Relaxed structures: P-4m2 CdZnTe2(100) [zincblende (110)] on Pnma Sb2S3(100)

3 cells of CdZnTe2(100) on 2 of Sb2S3(100), with [011] along [010]; the film is strained by +2.9% and −1.3% in the plane and −0.2% along its normal. The learned potential PET-MAD placed the film on the substrate, for up to three pairs of terminations. DFT then relaxed up to 6 Å on each side of the interface, with the rest of the substrate held and the rest of the film rigid, and the same atoms of each slab alone.

The interface (15 Cd, 48 S, 32 Sb, 30 Te and 15 Zn atoms), relaxed in r2SCAN+rVV10:
140
Lattice="7.6777 0 0 0 11.2201 0 0 0 57.6" pbc="T T F"
S 0.951 2.081 6.533
S 4.79 2.081 6.533
Sb 2.872 0.428 7.223
Sb 6.71 0.428 7.223
S 2.871 4.945 7.274
S 6.71 4.945 7.274
S 0.956 9.772 8.35
S 4.794 9.772 8.35
Sb 0.952 3.829 8.461
Sb 4.791 3.829 8.461
Sb 2.875 7.598 9.211
Sb 6.714 7.598 9.211
S 2.875 1.307 9.493
S 6.713 1.307 9.493
S 0.954 6.249 10.245
S 4.793 6.249 10.245
Sb 0.949 10.801 10.586
Sb 4.788 10.801 10.586
S 2.873 9.023 11.261
S 6.712 9.023 11.261
S 0.96 3.47 12.264
S 4.799 3.47 12.264
Sb 2.879 5.224 12.916
Sb 6.718 5.224 12.916
S 2.879 0.681 13.188
S 6.718 0.681 13.188
S 0.96 6.979 14.036
S 4.799 6.979 14.036
Sb 0.96 1.948 14.281
Sb 4.799 1.948 14.281
Sb 2.879 9.272 14.937
Sb 6.718 9.272 14.937
S 2.879 4.241 15.182
S 6.718 4.241 15.182
S 0.96 10.539 16.03
S 4.799 10.539 16.03
Sb 0.96 5.997 16.302
Sb 4.799 5.997 16.302
S 2.879 7.751 16.954
S 6.718 7.751 16.954
S 0.96 2.14 17.985
S 4.799 2.14 17.985
Sb 2.879 0.387 18.638
Sb 6.718 0.387 18.638
S 2.879 4.929 18.909
S 6.718 4.929 18.909
S 0.96 9.851 19.758
S 4.799 9.851 19.758
Sb 0.96 3.662 20.003
Sb 4.799 3.662 20.003
Sb 2.879 7.558 20.659
Sb 6.718 7.558 20.659
S 2.879 1.369 20.903
S 6.718 1.369 20.903
S 0.96 6.291 21.752
S 4.799 6.291 21.752
Sb 0.96 10.834 22.024
Sb 4.799 10.834 22.024
S 2.879 9.08 22.676
S 6.718 9.08 22.676
S 0.915 3.45 23.678
S 4.888 3.453 23.701
Sb 6.756 5.202 24.356
Sb 2.934 5.311 24.399
S 2.891 0.759 24.639
S 6.731 0.62 24.678
S 1.026 6.917 25.512
S 4.756 6.967 25.478
Sb 4.772 2.008 25.735
Sb 1.035 2.112 25.759
Sb 6.73 9.741 26.266
Sb 2.858 9.376 26.381
S 2.882 4.079 26.546
S 6.765 4.245 26.64
S 4.785 10.612 27.529
S 0.967 10.609 27.613
Sb 0.933 5.964 27.768
Sb 4.734 6.141 27.826
S 6.744 7.579 28.442
S 2.879 7.866 28.384
Te 1.192 2.594 30.698
Te 6.215 10.209 30.932
Te 3.884 6.136 31.106
Cd 6.36 7.467 31.188
Cd 1.082 11.116 31.362
Cd 3.636 3.441 31.588
Zn 0.195 3.382 33.027
Te 0.239 6.093 33.072
Te 2.786 9.824 33.137
Zn 2.673 7.137 33.205
Zn 5.282 10.816 33.248
Te 5.433 2.289 33.278
Te 1.321 2.534 35.328
Cd 6.579 7.113 35.342
Cd 3.985 3.45 35.414
Te 3.887 6.272 35.4
Te 6.466 9.947 35.43
Cd 1.442 10.911 35.376
Te 5.364 2.342 37.587
Zn 0.14 3.391 37.588
Te 0.246 6.082 37.587
Zn 2.699 7.131 37.588
Te 2.805 9.822 37.587
Zn 5.258 10.871 37.588
Te 1.321 2.508 39.798
Cd 3.985 3.411 39.799
Te 3.881 6.248 39.798
Cd 6.544 7.152 39.799
Te 6.44 9.988 39.798
Cd 1.426 10.892 39.799
Te 5.364 2.342 42.009
Zn 0.14 3.391 42.009
Te 0.246 6.082 42.009
Zn 2.699 7.131 42.009
Te 2.805 9.822 42.009
Zn 5.258 10.871 42.009
Te 1.321 2.508 44.219
Cd 3.985 3.411 44.221
Te 3.881 6.248 44.219
Cd 6.544 7.152 44.221
Te 6.44 9.988 44.219
Cd 1.426 10.892 44.221
Te 5.364 2.342 46.43
Zn 0.14 3.391 46.43
Te 0.246 6.082 46.43
Zn 2.699 7.131 46.43
Te 2.805 9.822 46.43
Zn 5.258 10.871 46.43
Te 1.372 2.48 48.585
Te 3.932 6.22 48.585
Te 6.491 9.96 48.585
Cd 4.051 3.372 48.738
Cd 6.611 7.112 48.738
Cd 1.492 10.852 48.738
Zn 7.479 3.657 50.298
Zn 2.361 7.397 50.298
Zn 4.92 11.137 50.298
Te 5.301 2.405 51.071
Te 0.183 6.145 51.071
Te 2.742 9.885 51.071

The strained slab of P-4m2 CdZnTe2(100) [zincblende (110)] alone (15 Cd, 30 Te and 15 Zn atoms), relaxed in r2SCAN+rVV10:
60
Lattice="7.6777 0 0 0 11.2201 0 0 0 33.6" pbc="T T F"
Te 1.173 2.637 6.684
Te 3.732 6.376 6.683
Te 6.292 10.117 6.683
Cd 3.609 3.716 7.395
Cd 6.168 7.456 7.395
Cd 1.05 11.197 7.395
Te 5.362 2.343 9.036
Zn 0.141 3.384 8.967
Te 0.242 6.084 9.037
Zn 2.7 7.124 8.967
Te 2.802 9.823 9.037
Zn 5.26 10.864 8.966
Te 1.323 2.524 11.213
Te 3.882 6.264 11.213
Te 6.441 10.004 11.213
Cd 3.993 3.43 11.258
Cd 6.552 7.171 11.258
Cd 1.433 10.91 11.258
Te 5.375 2.335 13.434
Zn 0.15 3.384 13.434
Te 0.256 6.075 13.434
Zn 2.709 7.124 13.434
Te 2.816 9.815 13.434
Zn 5.269 10.864 13.434
Te 1.332 2.501 15.644
Cd 3.996 3.405 15.646
Te 3.891 6.241 15.644
Cd 6.555 7.145 15.646
Te 6.451 9.981 15.644
Cd 1.436 10.885 15.646
Te 5.375 2.335 17.855
Zn 0.15 3.384 17.855
Te 0.256 6.075 17.855
Zn 2.709 7.124 17.855
Te 2.816 9.815 17.855
Zn 5.269 10.864 17.855
Te 1.332 2.501 20.065
Cd 3.996 3.405 20.067
Te 3.891 6.241 20.065
Cd 6.555 7.145 20.067
Te 6.451 9.981 20.065
Cd 1.436 10.885 20.067
Te 5.375 2.335 22.276
Zn 0.15 3.384 22.276
Te 0.256 6.075 22.276
Zn 2.709 7.124 22.276
Te 2.816 9.815 22.276
Zn 5.269 10.864 22.276
Te 1.383 2.473 24.431
Te 3.942 6.213 24.431
Te 6.501 9.953 24.431
Cd 4.062 3.365 24.584
Cd 6.621 7.105 24.584
Cd 1.503 10.845 24.584
Zn 7.49 3.65 26.144
Zn 2.371 7.39 26.144
Zn 4.931 11.13 26.144
Te 5.312 2.398 26.917
Te 0.193 6.138 26.917
Te 2.753 9.878 26.917

The interface (15 Cd, 48 S, 32 Sb, 30 Te and 15 Zn atoms), relaxed in r2SCAN+rVV10:
140
Lattice="7.6777 0 0 0 11.2201 0 0 0 57.6" pbc="T T F"
S 0.951 2.081 6.616
S 4.79 2.081 6.616
Sb 2.872 0.428 7.306
Sb 6.71 0.428 7.306
S 2.871 4.945 7.357
S 6.71 4.945 7.357
S 0.956 9.772 8.433
S 4.794 9.772 8.433
Sb 0.952 3.829 8.544
Sb 4.791 3.829 8.544
Sb 2.875 7.598 9.294
Sb 6.714 7.598 9.294
S 2.875 1.307 9.576
S 6.713 1.307 9.576
S 0.954 6.249 10.328
S 4.793 6.249 10.328
Sb 0.949 10.801 10.669
Sb 4.788 10.801 10.669
S 2.873 9.023 11.345
S 6.712 9.023 11.345
S 0.96 3.47 12.347
S 4.799 3.47 12.347
Sb 2.879 5.224 12.999
Sb 6.718 5.224 12.999
S 2.879 0.681 13.271
S 6.718 0.681 13.271
S 0.96 6.979 14.12
S 4.799 6.979 14.12
Sb 0.96 1.948 14.364
Sb 4.799 1.948 14.364
Sb 2.879 9.272 15.02
Sb 6.718 9.272 15.02
S 2.879 4.241 15.265
S 6.718 4.241 15.265
S 0.96 10.539 16.113
S 4.799 10.539 16.113
Sb 0.96 5.997 16.385
Sb 4.799 5.997 16.385
S 2.879 7.751 17.038
S 6.718 7.751 17.038
S 0.96 2.14 18.068
S 4.799 2.14 18.068
Sb 2.879 0.387 18.721
Sb 6.718 0.387 18.721
S 2.879 4.929 18.992
S 6.718 4.929 18.992
S 0.96 9.851 19.841
S 4.799 9.851 19.841
Sb 0.96 3.662 20.086
Sb 4.799 3.662 20.086
Sb 2.879 7.558 20.742
Sb 6.718 7.558 20.742
S 2.879 1.369 20.986
S 6.718 1.369 20.986
S 0.96 6.291 21.835
S 4.799 6.291 21.835
Sb 0.96 10.834 22.107
Sb 4.799 10.834 22.107
S 2.879 9.08 22.759
S 6.718 9.08 22.759
S 1.066 3.493 23.808
S 4.775 3.48 23.761
Sb 2.955 5.243 24.46
Sb 6.828 5.341 24.501
S 2.89 0.642 24.745
S 6.754 0.785 24.712
S 4.874 6.945 25.629
S 0.947 6.993 25.571
Sb 0.948 2.014 25.824
Sb 4.902 2.15 25.837
Sb 2.905 9.78 26.316
Sb 6.724 9.385 26.436
S 6.728 4.092 26.643
S 2.962 4.264 26.74
S 0.963 10.625 27.61
S 4.831 10.62 27.648
Sb 4.787 5.952 27.863
Sb 0.886 6.171 27.956
S 6.735 7.899 28.463
S 2.917 7.582 28.601
Te 5.454 2.687 30.661
Te 2.77 10.375 30.823
Te 0.345 6.241 31.127
Zn 2.638 7.732 31.059
Zn 5.012 0.228 31.489
Zn 7.601 3.73 31.66
Cd 4.18 3.76 32.972
Te 3.968 6.594 33.087
Cd 6.601 7.506 33.195
Te 6.577 10.327 33.242
Cd 1.598 11.14 33.197
Te 1.554 2.743 33.37
Te 5.455 2.707 35.321
Zn 5.369 0.002 35.429
Te 0.351 6.418 35.385
Zn 2.829 7.413 35.37
Te 2.942 10.104 35.424
Zn 0.234 3.735 35.452
Te 1.454 2.832 37.604
Cd 4.117 3.736 37.605
Te 4.013 6.572 37.604
Cd 6.677 7.476 37.605
Te 6.573 10.312 37.604
Cd 1.558 11.216 37.605
Te 5.497 2.667 39.815
Zn 0.272 3.715 39.815
Te 0.378 6.407 39.815
Zn 2.831 7.455 39.815
Te 2.938 10.147 39.815
Zn 5.391 11.195 39.815
Te 1.454 2.832 42.025
Cd 4.117 3.736 42.027
Te 4.013 6.572 42.025
Cd 6.677 7.476 42.027
Te 6.573 10.312 42.025
Cd 1.558 11.216 42.027
Te 5.497 2.667 44.236
Zn 0.272 3.715 44.236
Te 0.378 6.407 44.236
Zn 2.831 7.455 44.236
Te 2.938 10.147 44.236
Zn 5.391 11.195 44.236
Te 1.454 2.832 46.446
Cd 4.117 3.736 46.448
Te 4.013 6.572 46.446
Cd 6.677 7.476 46.448
Te 6.573 10.312 46.446
Cd 1.558 11.216 46.448
Te 5.501 2.646 48.65
Zn 0.286 3.684 48.7
Te 0.383 6.386 48.65
Zn 2.845 7.424 48.7
Te 2.942 10.126 48.65
Zn 5.405 11.164 48.7
Cd 1.189 0.281 50.289
Cd 3.748 4.021 50.289
Cd 6.307 7.761 50.289
Te 1.31 2.942 50.991
Te 3.869 6.682 50.991
Te 6.429 10.422 50.991

The strained slab of P-4m2 CdZnTe2(100) [zincblende (110)] alone (15 Cd, 30 Te and 15 Zn atoms), relaxed in r2SCAN+rVV10:
60
Lattice="7.6777 0 0 0 11.2201 0 0 0 33.6" pbc="T T F"
Te 5.42 2.748 6.682
Te 0.301 6.488 6.68
Te 2.862 10.227 6.68
Zn 5.034 0.263 7.467
Zn 7.593 4.002 7.468
Zn 2.474 7.741 7.468
Cd 4.15 3.728 8.995
Cd 6.709 7.467 8.993
Cd 1.592 11.208 8.993
Te 1.48 2.829 9.189
Te 4.039 6.568 9.19
Te 6.599 10.308 9.188
Te 5.478 2.684 11.295
Te 0.359 6.425 11.295
Te 2.918 10.164 11.296
Zn 0.255 3.731 11.367
Zn 2.813 7.471 11.367
Zn 5.372 11.212 11.367
Cd 1.573 0.002 13.535
Te 1.468 2.838 13.533
Cd 4.132 3.742 13.535
Te 4.028 6.579 13.533
Cd 6.691 7.482 13.535
Te 6.587 10.319 13.533
Te 5.511 2.673 15.744
Zn 0.287 3.721 15.744
Te 0.393 6.413 15.744
Zn 2.846 7.461 15.744
Te 2.952 10.153 15.744
Zn 5.405 11.201 15.744
Cd 1.573 0.002 17.956
Te 1.468 2.838 17.954
Cd 4.132 3.742 17.956
Te 4.028 6.579 17.954
Cd 6.691 7.482 17.956
Te 6.587 10.319 17.954
Te 5.511 2.673 20.166
Zn 0.287 3.721 20.166
Te 0.393 6.413 20.166
Zn 2.846 7.461 20.166
Te 2.952 10.153 20.166
Zn 5.405 11.201 20.166
Cd 1.573 0.002 22.377
Te 1.468 2.838 22.376
Cd 4.132 3.742 22.377
Te 4.028 6.579 22.376
Cd 6.691 7.482 22.377
Te 6.587 10.319 22.376
Te 5.516 2.652 24.579
Zn 0.301 3.69 24.629
Te 0.397 6.392 24.579
Zn 2.86 7.43 24.629
Te 2.957 10.132 24.579
Zn 5.419 11.17 24.629
Cd 1.203 0.287 26.218
Cd 3.763 4.027 26.218
Cd 6.322 7.767 26.218
Te 1.325 2.948 26.92
Te 3.884 6.688 26.92
Te 6.443 10.428 26.92
